Relaxed structures: Ti2CO2

Sheets with different numbers of (001) layers were taken from layered Ti2CO2, stacked as in the bulk. Indices refer to the conventional cell of the ordered crystal (I-4m2). Each sheet stands free in vacuum, and its atoms and in-plane lattice relaxed.

Ti2CO2 (I-4m2), relaxed in PBE+D3(BJ) (VASP):
{"group": "I-4m2", "cell": {"a": 3.274, "c": 11.708}, "sites": [["C", "2b", 0, 0, 0.5], ["O", "4e", 0, 0, 0.1757], ["Ti", "4f", 0, 0.5, 0.104]]}

A sheet of Ti2CO2 (I-4m2), 1 layer, relaxed in PBE+D3(BJ) (VASP):
5
Lattice="3.2404 0 0 0 3.2404 0 0 0 17.1551" pbc="T T F"
O 0 0 6.475
Ti 0 1.62 7.343
C 1.62 1.62 8.578
Ti 1.62 0 9.812
O 0 0 10.68

A sheet of Ti2CO2 (I-4m2), 2 layers, relaxed in PBE+D3(BJ) (VASP):
10
Lattice="3.2556 0 0 0 3.2556 0 0 0 23.8052" pbc="T T F"
O 0 0 6.837
Ti 0 1.628 7.695
C 1.628 1.628 8.922
Ti 1.628 0 10.149
O 0 0 11.001
O 1.628 1.628 12.804
Ti 1.628 0 13.656
C 0 0 14.883
Ti 0 1.628 16.11
O 1.628 1.628 16.968

A sheet of Ti2CO2 (I-4m2), 3 layers, relaxed in PBE+D3(BJ) (VASP):
15
Lattice="3.2612 0 0 0 3.2612 0 0 0 30.4554" pbc="T T F"
O 0 0 7.22
Ti 0 1.631 8.075
C 1.631 1.631 9.299
Ti 1.631 0 10.524
O 0 0 11.372
O 1.631 1.631 13.156
Ti 1.631 0 14.005
C 0 0 15.228
Ti 0 1.631 16.451
O 1.631 1.631 17.299
O 0 0 19.083
Ti 0 1.631 19.932
C 1.631 1.631 21.157
Ti 1.631 0 22.381
O 0 0 23.236
